Relaxed surfaces of VB (Cmcm)

Miller indices refer to the conventional cell with roughly a = 3.1 Å, b = 8.1 Å, c = 3.0 Å. A slab's termination, or an adsorbate's site, needn't be the most stable one. Unless it was free, the lattice is the bulk crystal's, which may come from another functional.

A (010) slab with CO added as an adsorbate (B24COV24), relaxed in RPBE with the first 24 atoms held:
50
Lattice="0 6.1299 0 -5.9683 -3.065 0 0 0 25.02" pbc="T T F"
V -5.222 0 6.079
V -2.238 0 6.079
V -5.222 3.065 6.079
V -2.238 3.065 6.079
B -3.73 -1.532 6.71
B -3.73 1.532 6.71
B -0.746 1.532 6.71
B -0.746 4.597 6.71
B -5.222 -1.532 7.7
B -5.222 1.532 7.7
B -2.238 1.532 7.7
B -2.238 4.597 7.7
V -3.73 0 8.392
V -0.746 0 8.392
V -3.73 3.065 8.392
V -0.746 3.065 8.392
V -5.222 -1.532 10.079
V -5.222 1.532 10.079
V -2.238 1.532 10.079
V -2.238 4.597 10.079
B -3.73 0 10.757
B -0.746 0 10.757
B -3.73 3.065 10.757
B -0.746 3.065 10.757
B -5.222 0.001 11.766
B -2.238 -0.001 11.761
B -5.222 3.064 11.766
B -2.238 3.066 11.761
V -3.732 -1.532 12.435
V -3.731 1.532 12.445
V -0.743 1.532 12.442
V -0.745 4.597 12.436
V -5.226 -0.003 14.144
V -2.233 0.029 14.114
V -2.233 3.036 14.114
V -5.226 3.067 14.144
B -3.758 -1.533 14.756
B -3.723 1.532 14.836
B -0.747 1.532 14.843
B -0.725 4.597 14.764
B -2.251 4.597 15.634
B -5.251 -1.533 15.84
B -5.203 1.532 15.804
B -2.233 1.532 15.84
V -3.68 -0.092 16.453
V -0.811 -0.121 16.496
V -3.68 3.157 16.453
V -0.811 3.186 16.496
C -2.382 4.597 17.306
O -1.184 4.597 18.004
